Relaxed structures from a DFT study of C2H5 adsorbed on Al-terminated θ-CuAl2(001) precovered with 10.9 N per nm²

They can include metastable forms and reference structures, such as a clean host or a free molecule. Learned potentials proposed many of the starting structures, and made any amorphous part.

A slab (Al64C2Cu24H5N16), relaxed in rev-vdW-DF2 with the first 48 atoms held:
111
Lattice="12.0884 0 0 0 12.0884 0 0 0 25" pbc="T T F"
Al 3.979 0.957 6
Al 10.023 0.957 6
Al 0.957 2.065 6
Al 7.001 2.065 6
Al 5.088 3.979 6
Al 11.132 3.979 6
Al 2.065 5.088 6
Al 8.11 5.088 6
Al 3.979 7.001 6
Al 10.023 7.001 6
Al 0.957 8.11 6
Al 7.001 8.11 6
Al 5.088 10.023 6
Al 11.132 10.023 6
Al 2.065 11.132 6
Al 8.11 11.132 6
Cu 0 0 7.218
Cu 6.044 0 7.218
Cu 3.022 3.022 7.218
Cu 9.066 3.022 7.218
Cu 0 6.044 7.218
Cu 6.044 6.044 7.218
Cu 3.022 9.066 7.218
Cu 9.066 9.066 7.218
Al 2.065 0.957 8.435
Al 8.11 0.957 8.435
Al 5.088 2.065 8.435
Al 11.132 2.065 8.435
Al 0.957 3.979 8.435
Al 7.001 3.979 8.435
Al 3.979 5.088 8.435
Al 10.023 5.088 8.435
Al 2.065 7.001 8.435
Al 8.11 7.001 8.435
Al 5.088 8.11 8.435
Al 11.132 8.11 8.435
Al 0.957 10.023 8.435
Al 7.001 10.023 8.435
Al 3.979 11.132 8.435
Al 10.023 11.132 8.435
Cu 0 0 9.653
Cu 6.044 0 9.653
Cu 3.022 3.022 9.653
Cu 9.066 3.022 9.653
Cu 0 6.044 9.653
Cu 6.044 6.044 9.653
Cu 3.022 9.066 9.653
Cu 9.066 9.066 9.653
Al 3.867 0.872 10.704
Al 9.9 0.855 10.698
Al 5.202 3.886 10.703
Al 11.244 3.887 10.7
Al 3.856 6.906 10.697
Al 9.903 6.904 10.701
Al 5.205 9.925 10.701
Al 11.259 9.925 10.701
Al 1.056 1.961 10.964
Al 7.103 1.953 10.968
Al 1.95 4.978 10.967
Al 8.001 4.974 10.968
Al 1.057 7.994 10.972
Al 7.115 7.999 10.967
Al 1.969 11.03 10.953
Al 8.002 11.009 10.961
Cu 3.254 2.99 12.028
Cu 9.304 2.972 12.028
Cu 5.796 6.01 12.026
Cu 3.251 9.026 12.025
Cu 9.341 9.023 12.04
Cu 5.803 12.048 12.03
Cu 11.843 12.057 12.033
Cu 11.819 5.987 12.053
Al 5.293 1.848 13.938
Al 3.739 4.875 13.947
Al 5.287 7.89 13.949
Al 3.742 10.909 13.945
Al 11.338 1.848 13.965
N 3.721 2.889 13.998
N 9.762 2.886 14
Al 9.804 4.877 13.969
N 5.316 5.91 13.994
N 11.373 5.881 13.988
N 3.716 8.93 13.986
N 9.751 8.973 13.983
Al 9.79 10.914 13.975
N 5.317 11.952 13.997
N 11.364 11.961 14.001
Al 2.196 1.76 14.167
Al 8.235 1.767 14.162
Al 0.792 4.781 14.191
Al 6.847 4.791 14.158
Al 2.159 7.821 14.152
Al 8.252 7.829 14.166
Al 0.797 10.822 14.195
Al 6.847 10.828 14.17
N 0.726 2.877 14.338
N 6.762 2.891 14.319
N 2.27 5.912 14.32
N 8.316 5.915 14.304
N 6.755 8.93 14.322
N 0.721 8.954 14.35
N 2.275 11.954 14.317
N 8.314 11.961 14.325
Al 11.262 7.903 14.633
C 10.876 7.649 16.576
H 9.97 7.032 16.731
H 11.702 7.059 17.017
H 9.881 9.572 16.952
H 11.636 9.605 17.216
C 10.734 8.98 17.331
H 10.57 8.851 18.415

A slab (Al64C2Cu24H5N16), relaxed in rev-vdW-DF2 with the first 48 atoms held:
111
Lattice="12.0884 0 0 0 12.0884 0 0 0 25" pbc="T T F"
Al 3.979 0.957 6
Al 10.023 0.957 6
Al 0.957 2.065 6
Al 7.001 2.065 6
Al 5.088 3.979 6
Al 11.132 3.979 6
Al 2.065 5.088 6
Al 8.11 5.088 6
Al 3.979 7.001 6
Al 10.023 7.001 6
Al 0.957 8.11 6
Al 7.001 8.11 6
Al 5.088 10.023 6
Al 11.132 10.023 6
Al 2.065 11.132 6
Al 8.11 11.132 6
Cu 0 0 7.218
Cu 6.044 0 7.218
Cu 3.022 3.022 7.218
Cu 9.066 3.022 7.218
Cu 0 6.044 7.218
Cu 6.044 6.044 7.218
Cu 3.022 9.066 7.218
Cu 9.066 9.066 7.218
Al 2.065 0.957 8.435
Al 8.11 0.957 8.435
Al 5.088 2.065 8.435
Al 11.132 2.065 8.435
Al 0.957 3.979 8.435
Al 7.001 3.979 8.435
Al 3.979 5.088 8.435
Al 10.023 5.088 8.435
Al 2.065 7.001 8.435
Al 8.11 7.001 8.435
Al 5.088 8.11 8.435
Al 11.132 8.11 8.435
Al 0.957 10.023 8.435
Al 7.001 10.023 8.435
Al 3.979 11.132 8.435
Al 10.023 11.132 8.435
Cu 0 0 9.653
Cu 6.044 0 9.653
Cu 3.022 3.022 9.653
Cu 9.066 3.022 9.653
Cu 0 6.044 9.653
Cu 6.044 6.044 9.653
Cu 3.022 9.066 9.653
Cu 9.066 9.066 9.653
Al 3.856 0.863 10.697
Al 9.903 0.861 10.701
Al 5.204 3.881 10.702
Al 11.258 3.881 10.702
Al 3.865 6.916 10.703
Al 9.899 6.899 10.698
Al 5.201 9.93 10.703
Al 11.244 9.932 10.7
Al 1.056 1.95 10.97
Al 7.114 1.956 10.967
Al 1.968 4.986 10.954
Al 8.001 4.965 10.962
Al 1.055 8.006 10.964
Al 7.103 7.998 10.967
Al 1.952 11.024 10.965
Al 8.001 11.019 10.967
Cu 3.248 2.982 12.025
Cu 9.34 2.979 12.042
Cu 5.801 6.005 12.029
Cu 11.842 6.013 12.034
Cu 3.252 9.033 12.028
Cu 9.304 9.017 12.027
Cu 5.795 12.055 12.026
Cu 11.82 12.034 12.051
Al 5.282 1.847 13.948
Al 3.738 4.866 13.945
Al 5.29 7.894 13.938
Al 3.736 10.92 13.945
N 3.711 2.886 13.986
N 9.746 2.933 13.99
Al 9.785 4.874 13.966
N 5.313 5.909 13.997
N 11.361 5.918 14.002
Al 11.335 7.894 13.966
N 3.717 8.934 13.998
N 9.759 8.932 13.998
Al 9.8 10.923 13.964
N 11.371 11.925 13.98
N 5.312 11.955 13.993
Al 2.154 1.777 14.153
Al 8.248 1.786 14.169
Al 0.794 4.778 14.198
Al 6.843 4.785 14.169
Al 2.192 7.806 14.169
Al 8.231 7.814 14.159
Al 0.788 10.828 14.2
Al 6.844 10.837 14.159
N 6.75 2.887 14.32
N 2.27 5.911 14.318
N 8.309 5.92 14.321
N 0.723 8.923 14.342
N 6.758 8.937 14.318
N 2.267 11.957 14.316
N 8.313 11.96 14.303
N 0.716 2.909 14.363
Al 11.253 1.864 14.641
C 10.842 1.559 16.575
H 9.813 1.169 16.701
H 11.786 11.694 16.909
H 10.838 2.553 17.061
H 0.774 0.978 17.219
C 11.819 0.633 17.315
H 11.605 0.551 18.394

A slab (Al64C2Cu24H5N16), relaxed in rev-vdW-DF2 with the first 48 atoms held:
111
Lattice="12.0884 0 0 0 12.0884 0 0 0 25" pbc="T T F"
Al 3.979 0.957 6
Al 10.023 0.957 6
Al 0.957 2.065 6
Al 7.001 2.065 6
Al 5.088 3.979 6
Al 11.132 3.979 6
Al 2.065 5.088 6
Al 8.11 5.088 6
Al 3.979 7.001 6
Al 10.023 7.001 6
Al 0.957 8.11 6
Al 7.001 8.11 6
Al 5.088 10.023 6
Al 11.132 10.023 6
Al 2.065 11.132 6
Al 8.11 11.132 6
Cu 0 0 7.218
Cu 6.044 0 7.218
Cu 3.022 3.022 7.218
Cu 9.066 3.022 7.218
Cu 0 6.044 7.218
Cu 6.044 6.044 7.218
Cu 3.022 9.066 7.218
Cu 9.066 9.066 7.218
Al 2.065 0.957 8.435
Al 8.11 0.957 8.435
Al 5.088 2.065 8.435
Al 11.132 2.065 8.435
Al 0.957 3.979 8.435
Al 7.001 3.979 8.435
Al 3.979 5.088 8.435
Al 10.023 5.088 8.435
Al 2.065 7.001 8.435
Al 8.11 7.001 8.435
Al 5.088 8.11 8.435
Al 11.132 8.11 8.435
Al 0.957 10.023 8.435
Al 7.001 10.023 8.435
Al 3.979 11.132 8.435
Al 10.023 11.132 8.435
Cu 0 0 9.653
Cu 6.044 0 9.653
Cu 3.022 3.022 9.653
Cu 9.066 3.022 9.653
Cu 0 6.044 9.653
Cu 6.044 6.044 9.653
Cu 3.022 9.066 9.653
Cu 9.066 9.066 9.653
Al 3.864 0.863 10.702
Al 9.912 0.868 10.702
Al 5.213 3.883 10.696
Al 11.252 3.882 10.701
Al 3.86 6.903 10.7
Al 9.897 6.904 10.701
Al 5.199 9.938 10.704
Al 11.256 9.92 10.696
Al 1.065 1.953 10.967
Al 7.118 1.956 10.969
Al 1.951 4.977 10.966
Al 8.012 4.973 10.972
Al 1.063 7.984 10.964
Al 7.097 8.009 10.952
Al 1.963 11.019 10.967
Al 8.012 11.03 10.963
Cu 3.273 2.988 12.024
Cu 5.813 6.005 12.023
Cu 11.81 5.998 12.046
Cu 3.263 9.026 12.028
Cu 9.313 9.036 12.031
Cu 11.85 12.036 12.025
Cu 5.812 12.056 12.027
Cu 9.338 2.968 12.058
Al 5.328 1.851 13.945
Al 3.779 4.866 13.945
Al 5.323 7.886 13.943
Al 3.774 10.912 13.936
Al 11.351 1.853 13.95
N 3.752 2.886 13.992
N 9.784 2.862 13.997
N 5.348 5.907 13.983
N 11.403 5.946 13.996
Al 11.365 7.889 13.969
N 3.748 8.928 13.996
N 9.79 8.937 14
Al 9.817 10.913 13.962
N 11.393 11.95 13.996
N 5.346 11.955 13.997
Al 2.221 1.764 14.148
Al 6.904 4.797 14.144
Al 8.277 1.76 14.195
Al 0.816 4.804 14.176
Al 2.219 7.803 14.166
Al 8.265 7.8 14.182
Al 0.832 10.831 14.157
Al 6.871 10.827 14.164
N 0.753 2.887 14.278
N 6.797 2.888 14.317
N 2.312 5.907 14.317
N 8.339 5.932 14.331
N 0.752 8.937 14.322
N 6.79 8.933 14.312
N 8.341 11.943 14.339
N 2.305 11.954 14.314
Al 9.886 4.893 14.65
C 10.18 4.717 16.623
H 0.257 5.069 16.797
H 11.892 3.356 16.864
H 9.437 4.002 17.026
H 9.873 5.7 17.029
C 11.571 4.365 17.165
H 11.629 4.412 18.266

A slab (Al64Cu24N16), relaxed in rev-vdW-DF2 with the first 48 atoms held:
104
Lattice="12.0884 0 0 0 12.0884 0 0 0 25" pbc="T T F"
Al 3.979 0.957 6
Al 10.023 0.957 6
Al 0.957 2.065 6
Al 7.001 2.065 6
Al 5.088 3.979 6
Al 11.132 3.979 6
Al 2.065 5.088 6
Al 8.11 5.088 6
Al 3.979 7.001 6
Al 10.023 7.001 6
Al 0.957 8.11 6
Al 7.001 8.11 6
Al 5.088 10.023 6
Al 11.132 10.023 6
Al 2.065 11.132 6
Al 8.11 11.132 6
Cu 0 0 7.218
Cu 6.044 0 7.218
Cu 3.022 3.022 7.218
Cu 9.066 3.022 7.218
Cu 0 6.044 7.218
Cu 6.044 6.044 7.218
Cu 3.022 9.066 7.218
Cu 9.066 9.066 7.218
Al 2.065 0.957 8.435
Al 8.11 0.957 8.435
Al 5.088 2.065 8.435
Al 11.132 2.065 8.435
Al 0.957 3.979 8.435
Al 7.001 3.979 8.435
Al 3.979 5.088 8.435
Al 10.023 5.088 8.435
Al 2.065 7.001 8.435
Al 8.11 7.001 8.435
Al 5.088 8.11 8.435
Al 11.132 8.11 8.435
Al 0.957 10.023 8.435
Al 7.001 10.023 8.435
Al 3.979 11.132 8.435
Al 10.023 11.132 8.435
Cu 0 0 9.653
Cu 6.044 0 9.653
Cu 3.022 3.022 9.653
Cu 9.066 3.022 9.653
Cu 0 6.044 9.653
Cu 6.044 6.044 9.653
Cu 3.022 9.066 9.653
Cu 9.066 9.066 9.653
Al 3.861 0.865 10.703
Al 9.905 0.865 10.703
Al 5.206 3.887 10.703
Al 11.25 3.887 10.703
Al 3.861 6.909 10.703
Al 9.905 6.909 10.703
Al 5.206 9.932 10.703
Al 11.25 9.931 10.703
Al 1.065 1.953 10.973
Al 7.109 1.953 10.973
Al 1.958 4.975 10.973
Al 8.003 4.975 10.973
Al 1.065 7.997 10.973
Al 7.109 7.997 10.973
Al 1.958 11.019 10.973
Al 8.003 11.019 10.973
Cu 3.264 2.991 12.028
Cu 9.308 2.991 12.028
Cu 5.804 6.012 12.028
Cu 11.848 6.012 12.028
Cu 3.264 9.035 12.028
Cu 9.309 9.035 12.028
Cu 5.804 12.057 12.028
Cu 11.848 12.057 12.028
Al 5.312 1.855 13.935
Al 11.356 1.855 13.935
Al 3.761 4.877 13.936
Al 9.805 4.877 13.936
Al 5.312 7.899 13.935
Al 11.356 7.899 13.935
Al 3.761 10.921 13.936
Al 9.805 10.921 13.936
N 3.738 2.894 14.002
N 9.782 2.894 14.002
N 5.335 5.917 14.002
N 11.379 5.916 14.002
N 3.738 8.939 14.002
N 9.782 8.939 14.002
N 5.335 11.961 14.002
N 11.379 11.961 14.002
Al 2.21 1.77 14.159
Al 8.254 1.77 14.158
Al 0.819 4.793 14.158
Al 6.863 4.793 14.158
Al 2.21 7.815 14.158
Al 8.254 7.815 14.158
Al 0.819 10.837 14.157
Al 6.863 10.837 14.158
N 0.737 2.894 14.326
N 6.781 2.894 14.326
N 2.292 5.917 14.326
N 8.336 5.917 14.326
N 0.737 8.938 14.325
N 6.781 8.939 14.325
N 2.292 11.961 14.326
N 8.336 11.961 14.326
